Relaxed point defects in Y4Si3 (I-43d)

Each is one defect in a periodic cell, named by the atoms that it adds and removes. Nearby atoms may have rearranged, and its site needn't be the most stable one. Unless it was free, the lattice is the bulk crystal's, which may come from another functional.

One interstitial F atom (FSi30Y40), relaxed in r2SCAN with the lattice free:
71
Lattice="0 0 -8.775 0.0008 -8.8314 -8.775 -22.0787 -22.0767 -21.9374" pbc="T T T"
Y -20.459 -28.161 -33.428
Y -20.42 -24.912 -32.351
Si -17.626 -24.285 -31.816
Si -19.728 -27.475 -30.663
Y -21.515 -30.314 -30.229
Y -19.281 -24.868 -29.101
Y -16.022 -23.709 -29.101
Si -18.757 -22.082 -28.529
Y -16.025 -20.451 -27.94
Y -19.285 -19.3 -27.939
Si -13.237 -19.872 -27.415
Y -21.495 -22.658 -26.935
Si -19.855 -25.448 -26.346
Si -15.436 -23.184 -26.33
Y -18.229 -22.672 -25.758
Y -17.078 -17.095 -25.756
Y -8.276 -17.086 -25.735
Si -17.646 -19.88 -25.22
Y -14.867 -20.449 -24.706
Y -11.618 -19.296 -24.706
Si -20.821 -22.203 -24.215
Si -14.327 -17.665 -24.125
Y -11.616 -16.037 -23.554
Si -8.837 -15.459 -23.027
Y -18.214 -21.498 -22.516
Y -17.009 -18.226 -22.512
Si -15.429 -20.979 -21.933
Si -11.033 -18.77 -21.937
Y -12.659 -12.673 -21.36
Y -13.798 -18.245 -21.348
Si -13.233 -15.456 -20.841
Y -10.456 -16.035 -20.319
Y -7.207 -14.882 -20.318
Si -16.496 -17.659 -19.733
Si -9.943 -13.249 -19.744
Y -7.216 -11.622 -19.173
Y -10.459 -10.463 -19.166
Si -4.448 -11.046 -18.654
Y -13.818 -17.082 -18.122
Y -12.664 -13.827 -18.127
Si -11.041 -16.561 -17.549
Si -6.644 -14.352 -17.545
Y -9.415 -13.827 -16.973
Si -8.841 -11.044 -16.454
Y -6.052 -11.622 -15.938
Y -2.793 -10.463 -15.939
Si -12.131 -13.251 -15.356
Si -5.578 -8.84 -15.345
Y -14.858 -14.878 -14.786
Y -2.79 -7.2 -14.776
Y -6.05 -6.048 -14.777
Si 0.003 -6.627 -14.283
Y -9.411 -12.673 -13.74
Y -8.257 -9.418 -13.735
Si -6.638 -12.147 -13.168
Si -2.218 -9.883 -13.184
Y -3.845 -12.659 -12.595
Y -4.997 -9.404 -12.593
Si -4.429 -6.62 -12.058
Y -1.615 -7.17 -11.491
Si -1.253 -4.296 -11.053
Si -7.748 -8.834 -10.963
Y -1.654 -10.419 -10.413
F 0.003 -6.627 -9.89
Y -3.861 -5.002 -9.354
Y -5.066 -8.273 -9.349
Si -2.346 -7.856 -8.725
Y -0.558 -5.017 -8.292
Si 0.002 -2.211 -7.718
Si -3.317 -4.418 -6.592
Y -0.58 -3.842 -4.998
